Relaxed point defects in Bi4As2Se3 (P-3m1)

Each is one defect in a periodic cell, named by the atoms that it adds and removes. Nearby atoms may have rearranged, and its site needn't be the most stable one. Unless it was free, the lattice is the bulk crystal's, which may come from another functional.

Ru in place of one Bi atom (As14Bi27RuSe21, atomic moments summing to 0.9 μB), loosely relaxed in r2SCAN+rVV10:
63
Lattice="8.3472 7.2289 0 -2.0868 10.8433 0 0 0 16.6991" pbc="T T T"
Se 0.005 7.229 -0.001
Se 4.165 7.21 0.004
Se 0.008 0.315 0.208
Se 6.508 10.664 0.239
Se 1.83 3.416 0.258
Ru -0.002 2.391 1.778
Bi 2.069 5.977 1.93
Bi 6.275 6.052 1.914
Bi 4.192 9.624 1.923
Bi -0.03 9.668 1.919
Bi 2.062 13.247 1.908
Bi 6.273 13.21 1.932
As 0.006 4.441 3.217
As 6.562 8.6 3.231
As -0.268 12.219 3.235
As 4.206 4.825 3.486
As 2.087 8.415 3.484
As 4.175 12.037 3.505
As 6.274 15.632 3.5
Bi -0.005 0.089 5.374
Bi 2.076 3.599 5.372
Bi 4.173 7.238 5.424
Bi 0.021 7.31 5.431
Bi 2.106 10.864 5.42
Bi 6.297 10.867 5.352
Bi 4.198 14.478 5.45
Se 2.154 6.042 6.926
Se 0.025 9.624 6.946
Se 4.168 9.671 6.924
Se 2.088 13.235 6.946
Se 6.314 13.238 6.947
Se 0.025 2.427 6.964
Se 6.283 6.063 6.951
Se -0.036 4.82 9.725
Se 4.143 4.799 9.743
Se 2.061 8.403 9.702
Se 6.213 8.422 9.718
Se -0.028 12.036 9.736
Se 4.138 12.057 9.739
Se 6.232 15.658 9.731
Bi 2.07 10.817 11.249
Bi 2.039 3.634 11.277
Bi -0.009 7.227 11.256
Bi 4.145 7.206 11.27
Bi -2.078 10.842 11.25
Bi 6.235 10.792 11.259
Bi 4.157 14.451 11.288
As -0.028 2.409 13.226
As 2.067 5.998 13.222
As 6.24 6.019 13.247
As 4.167 9.643 13.227
As -0.025 9.65 13.224
As 2.09 13.234 13.228
As 6.256 13.26 13.246
Bi 4.213 4.825 14.773
Bi 2.085 8.439 14.813
Bi 4.16 12.066 14.79
Bi 6.273 15.617 14.793
Bi 0.017 4.792 14.858
Bi 6.257 8.465 14.865
Bi -0.01 12.044 14.857
Se 2.083 10.826 16.681
Se 4.179 14.454 16.68

Ru in place of one Bi atom (As14Bi27RuSe21, charge +2, atomic moments summing to 2.3 μB), loosely relaxed in r2SCAN+rVV10:
63
Lattice="8.3472 7.2289 0 -2.0868 10.8433 0 0 0 16.6991" pbc="T T T"
Se -0.006 7.243 0.031
Se 4.16 7.214 0.03
Se 2.105 10.833 0.019
Se 4.177 14.451 0.034
Se 0.005 0.322 0.247
Se 1.844 3.446 0.239
Se 6.543 10.7 0.236
Ru 0.008 2.419 1.806
Bi 2.092 5.996 1.902
Bi 6.274 6.047 1.911
Bi -0.033 9.642 1.897
Bi 4.195 9.634 1.919
Bi 6.28 13.217 1.909
Bi 2.07 13.258 1.9
As 0.016 4.462 3.234
As 6.577 8.605 3.243
As -0.292 12.221 3.226
As 4.202 4.837 3.486
As 2.103 8.44 3.474
As 4.164 12.051 3.494
As 6.278 15.634 3.488
Bi 0.003 0.058 5.386
Bi 2.087 3.586 5.4
Bi 4.157 7.195 5.438
Bi -0.005 7.303 5.446
Bi 6.318 10.849 5.373
Bi 2.16 10.84 5.451
Bi 4.198 14.47 5.451
Se 2.145 6.032 6.937
Se 4.19 9.665 6.945
Se 0.024 2.415 6.976
Se 6.309 6.059 6.96
Se 0.015 9.616 6.957
Se 6.317 13.241 6.963
Se 2.089 13.255 6.959
Se -0.033 4.822 9.714
Se 4.138 4.811 9.722
Se 2.057 8.427 9.707
Se 6.214 8.424 9.705
Se -0.026 12.04 9.721
Se 4.141 12.053 9.726
Se 6.222 15.657 9.714
Bi 2.047 3.627 11.243
Bi -0.014 7.228 11.243
Bi -2.085 10.834 11.227
Bi 2.067 10.828 11.242
Bi 6.241 10.797 11.231
Bi 4.152 14.447 11.245
Bi 4.144 7.212 11.251
As -0.02 2.411 13.226
As 2.066 6.017 13.22
As 4.169 9.646 13.231
As -0.024 9.655 13.228
As 2.084 13.253 13.249
As 6.252 13.271 13.249
As 6.244 6.027 13.257
Bi 0.015 4.802 14.816
Bi 4.203 4.844 14.781
Bi 2.095 8.44 14.806
Bi 6.27 8.457 14.82
Bi -0.008 12.05 14.839
Bi 4.155 12.063 14.787
Bi 6.286 15.628 14.787

Ru in place of one Bi atom (As14Bi27RuSe21, charge -3), loosely relaxed in r2SCAN+rVV10:
63
Lattice="8.3472 7.2289 0 -2.0868 10.8433 0 0 0 16.6991" pbc="T T T"
Se 0.011 0.332 0.199
Se 1.842 3.452 0.192
Se 6.58 10.656 0.252
Ru 0.04 2.4 1.782
Bi 6.265 6.099 1.931
Bi 4.218 9.643 1.931
Bi -0.005 9.698 1.931
Bi 2.075 13.248 1.918
Bi 6.277 13.194 1.937
Bi 2.022 5.955 1.958
As -0.037 4.421 3.241
As 6.61 8.661 3.208
As -0.224 12.237 3.243
As 2.109 8.433 3.449
As 4.197 4.835 3.469
As 4.16 12.038 3.513
As 6.286 15.642 3.456
Bi 0.001 0.056 5.305
Bi 0.029 7.279 5.342
Bi 2.095 3.623 5.364
Bi 4.206 7.273 5.358
Bi 6.311 10.826 5.387
Bi 2.053 10.866 5.365
Bi 4.217 14.484 5.411
Se 0.056 2.397 6.941
Se 2.2 6.092 6.883
Se 6.294 6.085 6.912
Se -0.038 9.585 6.884
Se 4.111 9.657 6.891
Se 2.103 13.255 6.901
Se 6.347 13.282 6.91
Se -0.039 4.82 9.735
Se 2.005 8.422 9.733
Se 6.223 8.464 9.73
Se 4.147 12.06 9.748
Se 4.133 4.797 9.773
Se -0.043 12.058 9.752
Se 6.21 15.701 9.774
Bi 0.02 0.052 11.286
Bi 2.032 3.659 11.329
Bi -0.028 7.247 11.289
Bi 4.127 7.219 11.278
Bi 2.094 10.848 11.267
Bi 6.25 10.806 11.28
Bi 4.16 14.48 11.355
As 2.079 6.033 13.22
As 6.197 6.026 13.228
As -0.035 9.656 13.213
As 4.16 9.666 13.217
As 2.072 13.23 13.237
As -0.032 2.429 13.254
As 6.255 13.298 13.256
Bi 4.211 4.839 14.797
Bi 2.104 8.472 14.811
Bi 4.183 12.078 14.797
Bi 6.265 15.657 14.795
Bi 0.023 4.819 14.894
Bi 6.257 8.486 14.898
Bi -0.007 12.045 14.882
Se 4.139 7.212 16.694
Se -0.019 7.254 16.688
Se 2.108 10.849 16.673
Se 4.174 14.474 16.669

Ru in place of one Bi atom (As14Bi27RuSe21, charge -2, atomic moments summing to 0.7 μB), loosely relaxed in r2SCAN+rVV10:
63
Lattice="8.3472 7.2289 0 -2.0868 10.8433 0 0 0 16.6991" pbc="T T T"
Se 0.004 0.313 0.214
Se 1.82 3.413 0.239
Se 6.547 10.649 0.237
Ru 0.013 2.391 1.777
Bi 2.036 5.952 1.944
Bi 6.266 6.069 1.924
Bi 4.205 9.625 1.932
Bi -0.024 9.685 1.927
Bi 2.065 13.247 1.909
Bi 6.284 13.198 1.939
As -0.021 4.417 3.235
As 6.58 8.614 3.22
As -0.246 12.223 3.233
As 4.196 4.814 3.481
As 2.097 8.419 3.464
As 4.17 12.031 3.505
As 6.28 15.63 3.474
Bi -0.006 0.064 5.328
Bi 2.078 3.619 5.368
Bi 0.025 7.276 5.382
Bi 4.202 7.278 5.366
Bi 6.306 10.846 5.366
Bi 2.06 10.868 5.371
Bi 4.201 14.476 5.428
Se 0.036 2.396 6.947
Se 2.185 6.072 6.897
Se 6.29 6.07 6.923
Se -0.014 9.593 6.902
Se 4.123 9.655 6.894
Se 2.1 13.242 6.919
Se 6.338 13.258 6.929
Se -0.036 4.812 9.735
Se 2.03 8.405 9.729
Se 6.22 8.439 9.732
Se -0.031 12.039 9.748
Se 4.147 12.043 9.748
Se 4.136 4.787 9.77
Se 6.221 15.674 9.764
Bi 0.022 0.03 11.278
Bi 2.034 3.64 11.312
Bi -0.024 7.23 11.284
Bi 4.131 7.212 11.282
Bi 2.087 10.828 11.271
Bi 6.245 10.794 11.279
Bi 4.159 14.457 11.329
As -0.031 2.407 13.247
As 2.076 6.009 13.222
As 6.219 6.006 13.24
As -0.03 9.643 13.218
As 4.165 9.645 13.223
As 2.079 13.223 13.239
As 6.259 13.27 13.261
Bi 4.213 4.824 14.789
Bi 2.098 8.451 14.813
Bi 4.168 12.068 14.802
Bi 6.27 15.636 14.798
Bi 0.024 4.802 14.885
Bi 6.26 8.464 14.891
Bi -0.015 12.036 14.878
Se -0.003 7.225 16.691
Se 4.151 7.204 16.694
Se 2.095 10.828 16.675
Se 4.178 14.446 16.666

Ru in place of one Bi atom (As14Bi27RuSe21, charge +3, atomic moments summing to 1.6 μB), loosely relaxed in HSE06:
63
Lattice="8.3472 7.2289 0 -2.0868 10.8433 0 0 0 16.6991" pbc="T T T"
Se 4.161 7.215 0.041
Se 2.1 10.834 0.042
Se -0.004 7.227 0.054
Se 4.173 14.456 0.056
Se -0.008 0.332 0.282
Se 1.831 3.431 0.272
Se 6.56 10.705 0.271
Ru -0.011 2.443 1.85
Bi 2.126 6.026 1.876
Bi 6.278 6.038 1.921
Bi -0.045 9.64 1.88
Bi 4.181 9.657 1.914
Bi 6.266 13.231 1.89
Bi 2.054 13.266 1.905
As 0.033 4.478 3.169
As 6.587 8.603 3.197
As -0.311 12.221 3.203
As 2.095 8.433 3.437
As 4.195 4.845 3.462
As 4.165 12.05 3.458
As 6.269 15.64 3.463
Bi 6.337 10.85 5.323
Bi 0.019 0.038 5.356
Bi 2.067 3.549 5.368
Bi 4.161 7.191 5.39
Bi 0.012 7.295 5.415
Bi 2.18 10.856 5.416
Bi 4.202 14.484 5.397
Se 0.02 2.399 6.92
Se 2.158 6.031 6.862
Se 6.32 6.047 6.885
Se 0.026 9.613 6.901
Se 4.24 9.722 6.869
Se 6.311 13.196 6.885
Se 2.066 13.268 6.874
Se -0.038 4.818 9.779
Se 4.134 4.805 9.801
Se 2.054 8.427 9.772
Se 6.216 8.413 9.769
Se -0.034 12.042 9.79
Se 4.135 12.051 9.805
Se 6.216 15.644 9.78
Bi -2.08 10.832 11.249
Bi 2.043 3.625 11.273
Bi -0.011 7.23 11.272
Bi 4.144 7.21 11.281
Bi 2.068 10.825 11.273
Bi 6.239 10.79 11.256
Bi 4.153 14.447 11.285
As -0.024 2.406 13.249
As 2.063 6.018 13.248
As 6.247 6.028 13.294
As 4.168 9.645 13.257
As -0.028 9.664 13.259
As 2.077 13.249 13.295
As 6.252 13.26 13.281
Bi 0.015 4.795 14.805
Bi 4.196 4.846 14.777
Bi 2.09 8.444 14.789
Bi 6.278 8.464 14.812
Bi -0.022 12.057 14.846
Bi 4.157 12.052 14.78
Bi 6.299 15.626 14.777

Ru in place of one Bi atom (As14Bi27RuSe21, charge +2, atomic moments summing to 2.3 μB), relaxed in HSE06:
63
Lattice="8.3472 7.2289 0 -2.0868 10.8433 0 0 0 16.6991" pbc="T T T"
Se -0.002 7.243 0.036
Se 4.159 7.212 0.034
Se 2.104 10.832 0.021
Se 4.178 14.451 0.047
Se 6.555 10.693 0.247
Se 0.002 0.328 0.256
Se 1.831 3.449 0.252
Ru 0.011 2.415 1.807
Bi 2.093 5.998 1.902
Bi 6.272 6.052 1.912
Bi -0.039 9.642 1.898
Bi 4.189 9.639 1.918
Bi 6.283 13.21 1.909
Bi 2.06 13.259 1.898
As 0.021 4.455 3.201
As 6.58 8.606 3.205
As -0.296 12.222 3.199
As 2.1 8.439 3.438
As 4.2 4.834 3.454
As 4.163 12.053 3.46
As 6.274 15.633 3.455
Bi -0.003 0.062 5.335
Bi 6.318 10.853 5.323
Bi 2.079 3.579 5.354
Bi 4.148 7.195 5.387
Bi -0.015 7.315 5.396
Bi 2.161 10.838 5.402
Bi 4.194 14.472 5.404
Se 0.022 2.412 6.896
Se 2.142 6.029 6.852
Se 6.314 6.063 6.871
Se 0.016 9.621 6.884
Se 4.192 9.672 6.864
Se 6.318 13.239 6.879
Se 2.087 13.257 6.87
Se -0.041 4.815 9.791
Se 4.136 4.81 9.803
Se 2.057 8.425 9.784
Se 6.218 8.421 9.783
Se -0.027 12.039 9.807
Se 4.143 12.052 9.811
Se 6.223 15.659 9.794
Bi 2.048 3.628 11.284
Bi -0.009 7.224 11.286
Bi 4.149 7.212 11.296
Bi -2.077 10.832 11.271
Bi 2.074 10.824 11.285
Bi 6.245 10.786 11.276
Bi 4.156 14.449 11.288
As -0.02 2.413 13.25
As 2.064 6.015 13.25
As 6.246 6.032 13.289
As 4.174 9.648 13.262
As -0.024 9.662 13.259
As 2.082 13.25 13.279
As 6.255 13.27 13.278
Bi 0.014 4.795 14.819
Bi 4.207 4.84 14.783
Bi 2.098 8.44 14.807
Bi 6.28 8.462 14.822
Bi -0.011 12.057 14.845
Bi 4.157 12.063 14.793
Bi 6.291 15.626 14.79

Ru in place of one Bi atom (As14Bi27RuSe21, charge +1, atomic moments summing to 1.7 μB), loosely relaxed in HSE06:
63
Lattice="8.3472 7.2289 0 -2.0868 10.8433 0 0 0 16.6991" pbc="T T T"
Se 0.003 7.242 0.022
Se 4.173 7.22 0.011
Se 2.093 10.837 0.008
Se 4.177 14.451 0.01
Se 0.016 0.323 0.236
Se 1.822 3.44 0.222
Se 6.525 10.696 0.234
Ru 0 2.41 1.773
Bi 2.085 5.991 1.919
Bi 6.281 6.045 1.921
Bi 4.195 9.628 1.93
Bi -0.026 9.667 1.91
Bi 6.285 13.205 1.918
Bi 2.047 13.252 1.896
As 0.02 4.457 3.197
As 6.579 8.6 3.197
As -0.284 12.229 3.22
As 2.096 8.418 3.448
As 4.205 4.832 3.459
As 4.162 12.044 3.457
As 6.276 15.638 3.462
Bi -0.008 0.057 5.334
Bi 6.317 10.857 5.32
Bi 2.072 3.567 5.35
Bi 4.143 7.201 5.383
Bi 0.003 7.309 5.396
Bi 2.156 10.842 5.398
Bi 4.195 14.48 5.403
Se 0.031 2.413 6.896
Se 2.143 6.052 6.859
Se 6.291 6.052 6.872
Se 0.027 9.622 6.877
Se 4.198 9.673 6.853
Se 2.088 13.233 6.868
Se 6.319 13.236 6.876
Se -0.039 4.821 9.792
Se 4.136 4.807 9.818
Se 2.063 8.424 9.781
Se 6.218 8.423 9.792
Se -0.031 12.04 9.812
Se 4.135 12.06 9.818
Se 6.226 15.666 9.805
Bi 2.04 3.631 11.3
Bi -0.002 7.23 11.292
Bi 4.146 7.212 11.311
Bi -2.072 10.84 11.289
Bi 2.072 10.823 11.296
Bi 6.248 10.792 11.288
Bi 4.159 14.455 11.308
As -0.027 2.42 13.248
As 2.066 6.013 13.247
As 6.246 6.037 13.288
As 4.175 9.647 13.255
As -0.022 9.656 13.253
As 2.086 13.248 13.267
As 6.255 13.27 13.274
Bi 0.016 4.804 14.83
Bi 4.215 4.839 14.786
Bi 2.098 8.435 14.808
Bi 6.272 8.467 14.839
Bi -0.01 12.057 14.842
Bi 4.159 12.069 14.789
Bi 6.292 15.621 14.792

Ru in place of one Bi atom (As14Bi27RuSe21, atomic moments summing to 0.9 μB), relaxed in HSE06:
63
Lattice="8.3472 7.2289 0 -2.0868 10.8433 0 0 0 16.6991" pbc="T T T"
Se 4.168 7.213 0.003
Se 0.011 0.307 0.209
Se 1.828 3.425 0.241
Se 6.503 10.671 0.218
Ru -0.004 2.396 1.75
Bi 2.062 5.975 1.924
Bi 6.271 6.057 1.906
Bi 4.201 9.623 1.919
Bi -0.028 9.67 1.916
Bi 6.281 13.207 1.921
Bi 2.043 13.252 1.897
As 0.005 4.445 3.203
As 6.557 8.598 3.202
As -0.264 12.216 3.209
As 2.088 8.415 3.446
As 4.202 4.822 3.452
As 4.176 12.038 3.465
As 6.27 15.631 3.462
Bi 2.073 3.588 5.333
Bi 8.326 7.321 5.322
Bi 6.293 10.875 5.308
Bi 4.15 7.224 5.386
Bi 0.014 7.326 5.382
Bi 2.12 10.851 5.384
Bi 4.198 14.481 5.406
Se 0.026 2.422 6.884
Se 2.142 6.045 6.856
Se 6.278 6.066 6.874
Se 0.025 9.631 6.872
Se 4.171 9.661 6.852
Se 2.099 13.228 6.868
Se 6.322 13.25 6.873
Se -0.045 4.816 9.799
Se 4.141 4.802 9.823
Se 2.058 8.408 9.78
Se 6.216 8.417 9.793
Se -0.028 12.036 9.812
Se 4.139 12.052 9.821
Se 6.233 15.663 9.811
Bi 2.037 3.637 11.318
Bi -0.004 7.223 11.3
Bi 4.148 7.207 11.319
Bi -2.062 10.843 11.3
Bi 2.075 10.815 11.3
Bi 6.239 10.778 11.307
Bi 4.161 14.451 11.33
As -0.026 2.41 13.258
As 2.068 6 13.253
As 6.243 6.022 13.278
As -0.025 9.65 13.258
As 4.17 9.644 13.261
As 2.085 13.239 13.259
As 6.255 13.259 13.276
Bi 4.226 4.829 14.784
Bi 2.089 8.437 14.825
Bi 4.155 12.072 14.798
Bi 6.273 15.608 14.806
Bi 0.019 4.796 14.861
Bi 6.266 8.462 14.875
Bi -0.007 12.041 14.867
Se 0.007 7.227 16.694
Se 2.08 10.826 16.681
Se 4.181 14.454 16.682

Ru in place of one Bi atom (As14Bi27RuSe21, charge -1), relaxed in HSE06:
63
Lattice="8.3472 7.2289 0 -2.0868 10.8433 0 0 0 16.6991" pbc="T T T"
Se 0.018 0.304 0.22
Se 1.823 3.421 0.247
Se 6.534 10.662 0.215
Ru 0.005 2.397 1.745
Bi 2.038 5.967 1.929
Bi 6.258 6.069 1.914
Bi 4.208 9.616 1.929
Bi -0.034 9.686 1.918
Bi 6.293 13.206 1.927
Bi 2.044 13.258 1.899
As 0.006 4.436 3.202
As 6.571 8.597 3.193
As -0.245 12.214 3.207
As 2.099 8.422 3.443
As 4.192 4.812 3.455
As 4.188 12.042 3.461
As 6.277 15.638 3.452
Bi 2.056 3.607 5.333
Bi 8.307 7.306 5.304
Bi 2.06 10.862 5.335
Bi 6.288 10.864 5.298
Bi 0.001 7.288 5.36
Bi 4.155 7.267 5.351
Bi 4.179 14.475 5.396
Se 2.152 6.058 6.84
Se 0.016 9.614 6.841
Se 4.135 9.66 6.822
Se 0.016 2.409 6.875
Se 6.286 6.071 6.858
Se 2.106 13.234 6.857
Se 6.334 13.256 6.865
Se -0.033 4.821 9.804
Se 4.151 4.803 9.837
Se 2.056 8.414 9.794
Se 6.225 8.428 9.804
Se -0.018 12.041 9.819
Se 4.152 12.049 9.83
Se 6.246 15.671 9.828
Bi 2.039 3.644 11.33
Bi -0.003 7.231 11.324
Bi 4.147 7.221 11.335
Bi 2.086 10.821 11.318
Bi 6.249 10.785 11.319
Bi -2.05 10.86 11.318
Bi 4.168 14.46 11.35
As -0.013 2.412 13.263
As 2.082 6.007 13.254
As 6.247 6.02 13.276
As 4.183 9.648 13.257
As -0.02 9.651 13.252
As 2.093 13.244 13.266
As 6.266 13.264 13.285
Bi 4.235 4.828 14.789
Bi 2.1 8.448 14.824
Bi 4.159 12.088 14.807
Bi 6.275 15.621 14.807
Bi 0.026 4.801 14.885
Bi 6.281 8.47 14.895
Bi -0.011 12.049 14.893
Se 0.021 7.221 16.682
Se 4.184 7.228 16.686
Se 2.088 10.831 16.67
Se 4.194 14.451 16.657

Ru in place of one Bi atom (As14Bi27RuSe21, charge -3), relaxed in HSE06:
63
Lattice="8.3472 7.2289 0 -2.0868 10.8433 0 0 0 16.6991" pbc="T T T"
Se 0.012 0.316 0.181
Se 1.842 3.454 0.184
Se 6.557 10.665 0.217
Ru 0.023 2.403 1.743
Bi 2.013 5.952 1.949
Bi 6.263 6.109 1.924
Bi 4.22 9.639 1.929
Bi -0.011 9.706 1.928
Bi 2.057 13.244 1.909
Bi 6.279 13.188 1.926
As -0.039 4.422 3.214
As 6.599 8.665 3.181
As -0.225 12.237 3.213
As 4.194 4.832 3.425
As 2.108 8.439 3.411
As 6.279 15.644 3.416
As 4.164 12.038 3.472
Bi 2.093 3.616 5.309
Bi 0.019 7.297 5.298
Bi 4.18 7.26 5.315
Bi 8.331 7.29 5.255
Bi 6.32 10.833 5.328
Bi 2.065 10.852 5.324
Bi 4.219 14.485 5.363
Se 2.18 6.093 6.811
Se 6.29 6.091 6.827
Se -0.029 9.595 6.814
Se 4.118 9.649 6.806
Se 2.116 13.252 6.814
Se 6.353 13.291 6.83
Se 0.053 2.401 6.854
Se -0.05 4.825 9.819
Se 2.019 8.417 9.82
Se 6.228 8.46 9.818
Se -0.032 12.061 9.837
Se 4.146 12.057 9.835
Se 4.123 4.798 9.856
Se 6.216 15.703 9.853
Bi 0.041 0.05 11.336
Bi 4.131 7.217 11.342
Bi -0.023 7.255 11.344
Bi 2.101 10.848 11.322
Bi 6.255 10.799 11.332
Bi 2.025 3.675 11.377
Bi 4.165 14.482 11.403
As -0.031 2.421 13.285
As 2.079 6.036 13.258
As 6.216 6.018 13.266
As -0.028 9.656 13.256
As 4.166 9.663 13.262
As 2.064 13.239 13.262
As 6.253 13.285 13.292
Bi 4.227 4.846 14.81
Bi 2.113 8.474 14.826
Bi 4.152 12.097 14.794
Bi 6.279 15.634 14.812
Bi 0.033 4.808 14.908
Bi 6.272 8.479 14.913
Bi -0.009 12.047 14.902
Se -0.013 7.243 16.686
Se 4.149 7.211 16.692
Se 2.096 10.851 16.671
Se 4.172 14.473 16.662

W in place of one Bi atom (As14Bi27Se21W, charge +3), loosely relaxed in r2SCAN+rVV10:
63
Lattice="8.3472 7.2289 0 -2.0868 10.8433 0 0 0 16.6991" pbc="T T T"
Se 4.155 7.205 0.045
Se -0.005 7.251 0.045
Se 2.123 10.824 0.038
Se 4.173 14.44 0.089
Se 1.829 3.448 0.243
Se -0.011 0.34 0.264
Se 6.578 10.693 0.268
W 0.01 2.413 1.841
Bi 2.112 6.01 1.89
Bi 6.259 6.033 1.926
Bi -0.04 9.62 1.894
Bi 4.16 9.641 1.923
Bi 6.277 13.231 1.919
Bi 2.092 13.258 1.895
As 0.035 4.506 3.266
As 6.532 8.576 3.282
As -0.264 12.185 3.27
As 4.201 4.837 3.49
As 2.092 8.441 3.461
As 4.155 12.06 3.494
As 6.27 15.628 3.491
Bi -0.003 0.062 5.415
Bi 2.081 3.607 5.427
Bi 4.162 7.196 5.438
Bi 6.296 10.85 5.411
Bi 2.137 10.855 5.449
Bi -0.027 7.293 5.455
Bi 4.183 14.473 5.471
Se 2.143 6.026 6.943
Se 4.19 9.686 6.947
Se 0.018 2.42 6.991
Se 6.313 6.06 6.972
Se 0.004 9.612 6.967
Se 6.296 13.231 6.979
Se 2.073 13.263 6.972
Se -0.03 4.822 9.699
Se 4.143 4.816 9.697
Se 2.071 8.428 9.695
Se 6.223 8.423 9.687
Se -0.022 12.034 9.705
Se 4.145 12.051 9.707
Se 6.223 15.653 9.694
Bi 2.059 3.628 11.21
Bi -0.004 7.227 11.22
Bi 4.159 7.216 11.226
Bi -2.08 10.83 11.206
Bi 2.074 10.828 11.219
Bi 6.248 10.798 11.205
Bi 4.159 14.447 11.201
As -0.01 2.408 13.209
As 2.066 6.015 13.215
As 4.172 9.644 13.225
As -0.017 9.652 13.225
As 2.084 13.249 13.248
As 6.257 13.276 13.237
As 6.247 6.03 13.258
Bi 0.018 4.802 14.779
Bi 4.203 4.852 14.78
Bi 2.103 8.437 14.809
Bi 6.276 8.454 14.78
Bi 0.003 12.051 14.798
Bi 4.154 12.056 14.774
Bi 6.301 15.626 14.776

W in place of one Bi atom (As14Bi27Se21W, charge +1, atomic moments summing to 1.8 μB), loosely relaxed in r2SCAN+rVV10:
63
Lattice="8.3472 7.2289 0 -2.0868 10.8433 0 0 0 16.6991" pbc="T T T"
Se 0.01 7.245 0.017
Se 4.171 7.208 0.005
Se 4.178 14.431 0.022
Se 0.015 0.291 0.206
Se 1.852 3.448 0.226
Se 6.515 10.702 0.228
W 0.005 2.383 1.781
Bi 2.084 5.997 1.933
Bi 6.257 6.042 1.919
Bi -0.027 9.65 1.913
Bi 4.174 9.627 1.929
Bi 2.088 13.238 1.903
Bi 6.267 13.231 1.937
As 0.019 4.53 3.279
As 6.494 8.55 3.31
As -0.215 12.172 3.303
As 4.206 4.824 3.494
As 2.094 8.427 3.479
As 4.169 12.044 3.503
As 6.271 15.64 3.5
Bi 0.001 0.073 5.406
Bi 2.076 3.627 5.398
Bi 4.179 7.238 5.42
Bi -0.002 7.299 5.435
Bi 2.096 10.875 5.431
Bi 6.284 10.86 5.397
Bi 4.181 14.482 5.464
Se 2.151 6.038 6.934
Se 4.166 9.673 6.939
Se 0.021 2.429 6.982
Se 6.288 6.059 6.962
Se 0.02 9.616 6.959
Se 2.08 13.248 6.966
Se 6.303 13.248 6.961
Se -0.024 4.823 9.71
Se 4.147 4.811 9.716
Se 2.073 8.41 9.691
Se 6.222 8.422 9.705
Se -0.023 12.035 9.721
Se 4.14 12.065 9.722
Se 6.234 15.663 9.717
Bi 2.052 3.639 11.244
Bi -0.001 7.231 11.239
Bi -2.075 10.843 11.233
Bi 2.074 10.829 11.226
Bi 6.244 10.798 11.229
Bi 4.161 14.461 11.249
Bi 4.151 7.214 11.25
As -0.017 2.416 13.209
As 2.075 6.002 13.215
As 6.248 6.028 13.247
As -0.015 9.648 13.224
As 4.178 9.642 13.22
As 2.09 13.239 13.225
As 6.259 13.267 13.227
Bi 0.024 4.801 14.818
Bi 4.219 4.839 14.772
Bi 2.099 8.436 14.814
Bi 6.262 8.461 14.818
Bi 0.007 12.048 14.819
Bi 4.155 12.072 14.778
Bi 6.292 15.61 14.778
Se 2.099 10.826 16.692

W in place of one Bi atom (As14Bi27Se21W, charge -1, atomic moments summing to 1.9 μB), loosely relaxed in r2SCAN+rVV10:
63
Lattice="8.3472 7.2289 0 -2.0868 10.8433 0 0 0 16.6991" pbc="T T T"
Se 0.005 7.208 0.001
Se 4.159 7.192 -0.001
Se 4.175 14.429 0.001
Se 0.001 0.277 0.218
Se 1.861 3.428 0.216
Se 6.516 10.667 0.2
W 0.004 2.409 1.782
Bi 2.066 5.989 1.933
Bi 6.258 6.061 1.924
Bi 4.171 9.623 1.929
Bi -0.039 9.666 1.911
Bi 6.281 13.226 1.926
Bi 2.083 13.254 1.911
As 0.011 4.543 3.326
As 6.476 8.555 3.324
As -0.172 12.141 3.333
As 4.204 4.814 3.498
As 2.097 8.414 3.48
As 4.174 12.028 3.496
As 6.273 15.622 3.489
Bi -0.008 0.068 5.373
Bi 2.067 3.652 5.387
Bi 0.006 7.274 5.405
Bi 4.184 7.272 5.392
Bi 2.059 10.901 5.38
Bi 6.275 10.858 5.388
Bi 4.187 14.487 5.448
Se 6.287 6.048 6.95
Se 2.159 6.052 6.928
Se 0.011 9.601 6.924
Se 4.149 9.659 6.91
Se 2.095 13.24 6.943
Se 0.023 2.406 6.959
Se 6.316 13.252 6.955
Se -0.037 4.804 9.725
Se 2.069 8.413 9.709
Se 6.235 8.437 9.722
Se -0.012 12.037 9.741
Se 4.142 12.037 9.736
Se 6.231 15.667 9.74
Se 4.137 4.803 9.751
Bi -0.012 7.245 11.236
Bi 0.032 0.047 11.267
Bi 2.045 3.655 11.273
Bi 4.148 7.248 11.256
Bi 2.09 10.845 11.262
Bi 6.243 10.808 11.254
Bi 4.168 14.477 11.259
As -0.021 2.397 13.229
As 2.092 6.015 13.208
As 6.243 5.995 13.232
As -0.026 9.627 13.208
As 4.173 9.638 13.229
As 2.085 13.224 13.234
As 6.273 13.272 13.24
Bi 0.046 4.837 14.827
Bi 4.225 4.848 14.776
Bi 6.267 8.447 14.828
Bi 2.102 8.453 14.812
Bi 0.005 12.04 14.818
Bi 4.162 12.091 14.78
Bi 6.285 15.631 14.773
Se 2.107 10.823 16.688
